Relaxed structures: GaSb/In0.625Al0.1875Ga0.1875As0.875Sb0.125 on GaSb(001)

Each layer is strained to the substrate's lattice, and an alloy is one quasirandom cell.

Bulk In0.625Al0.1875Ga0.1875As0.875Sb0.125, strained in its (001) plane (3 Al, 14 As, 3 Ga, 10 In and 2 Sb atoms), relaxed in r2SCAN+rVV10:
32
Lattice="8.6394 0 0 0 8.6394 0 0 0 11.6779" pbc="T T T"
In 0.035 4.351 0.648
In 4.286 4.36 0.682
In 0.042 8.622 0.682
Al 4.272 8.612 0.693
As 6.386 0.009 2.025
As 6.487 4.294 2.131
As 2.246 8.536 2.13
As 2.153 4.408 2.24
Ga 2.121 6.518 3.547
In 2.188 2.103 3.622
In 6.445 2.117 3.643
In 6.535 6.502 3.565
As 0.128 6.512 4.993
As 0.012 2.138 5.106
Sb 4.211 6.571 5.121
As 4.302 2.027 5.218
In 0.138 4.357 6.542
In 4.189 4.241 6.624
In 0.046 8.613 6.613
Al 4.281 0.055 6.713
As 6.404 8.562 8.025
As 2.238 0.025 8.145
Sb 6.491 4.41 8.129
As 2.153 4.305 8.265
Al 2.176 2.127 9.536
Ga 2.19 6.524 9.5
Ga 6.441 6.612 9.539
In 6.454 2.046 9.596
As 0.004 6.52 10.782
As 0.122 2.14 10.89
As 4.307 6.598 10.896
As 4.187 2.054 11.005

A superlattice of the two layers (4 Al, 21 As, 28 Ga, 16 In and 27 Sb atoms), relaxed in r2SCAN:
96
Lattice="8.6394 0 0 0 8.6394 0 0 0 35.8576" pbc="T T T"
Ga 0.016 4.33 0.712
Ga 0.019 8.635 0.738
Ga 4.311 0.094 0.829
Ga 4.314 4.237 0.835
Sb 2.142 0.023 2.318
Sb 6.505 0.003 2.288
Sb 2.135 4.298 2.309
Sb 6.513 4.318 2.284
Ga 6.515 2.161 3.813
Ga 2.157 6.478 3.806
Ga 6.487 6.479 3.805
Ga 2.129 2.162 3.852
Sb 4.331 2.161 5.322
Sb 0.002 6.48 5.338
Sb 4.322 6.478 5.326
Sb 8.632 2.16 5.382
Ga 4.324 0.001 6.853
Ga 4.324 4.319 6.852
Ga 8.638 4.33 6.875
Ga 8.638 8.63 6.876
Sb 2.165 4.322 8.381
Sb 6.476 4.324 8.386
Sb 2.164 8.636 8.386
Sb 6.478 8.634 8.39
Ga 2.158 2.162 9.903
Ga 6.481 2.162 9.905
Ga 2.16 6.476 9.912
Ga 6.479 6.476 9.914
Sb 0 2.167 11.434
Sb 4.319 2.158 11.42
Sb 4.321 6.477 11.427
Sb 8.638 6.468 11.441
Ga 8.637 0.001 12.948
Ga 4.32 4.316 12.94
Ga 4.322 8.638 12.941
Ga 8.639 4.314 12.987
Sb 6.475 0.002 14.468
Sb 2.185 4.316 14.487
Sb 6.453 4.308 14.491
Sb 2.164 8.632 14.457
Ga 2.192 2.14 15.991
Ga 6.444 2.145 16.022
Ga 2.179 6.487 16
Ga 6.457 6.483 15.992
Sb 0.013 2.174 17.454
Sb 8.633 6.453 17.467
Sb 4.322 6.558 17.546
Sb 4.3 2.07 17.583
In 0.001 0.002 19.157
In 0.023 4.304 19.231
In 4.298 4.333 19.217
Al 4.311 8.614 19.219
As 6.396 0.008 20.576
As 2.23 8.555 20.599
As 6.476 4.283 20.7
As 2.165 4.384 20.775
Ga 2.118 6.527 22.041
In 6.537 6.498 22.112
In 2.188 2.087 22.155
In 6.444 2.11 22.197
As 0.14 6.514 23.512
As 0.017 2.133 23.64
Sb 4.197 6.579 23.632
As 4.296 2.019 23.751
In 4.184 4.245 25.137
In 0.143 4.358 25.063
In 0.051 8.608 25.138
Al 4.278 0.05 25.234
As 6.401 8.56 26.536
Sb 6.488 4.414 26.643
As 2.242 0.024 26.66
As 2.156 4.305 26.783
Al 2.179 2.123 28.044
Ga 2.192 6.527 28.008
In 6.448 2.042 28.107
Ga 6.437 6.619 28.052
As 0.008 6.536 29.276
As 0.126 2.127 29.386
As 4.3 6.606 29.407
As 4.179 2.052 29.52
In 0.039 4.356 30.782
In 4.278 4.367 30.861
In 0.061 8.621 30.877
Al 4.258 8.611 30.891
As 6.387 0.015 32.188
As 6.505 4.305 32.259
As 2.127 4.431 32.395
As 2.247 8.539 32.368
In 6.554 6.5 33.702
In 6.467 2.139 33.768
In 2.169 2.158 33.796
Ga 2.092 6.494 33.772
As 0.082 6.501 35.225
As 8.633 2.147 35.29
As 4.325 2.172 35.325
Sb 4.249 6.478 35.276
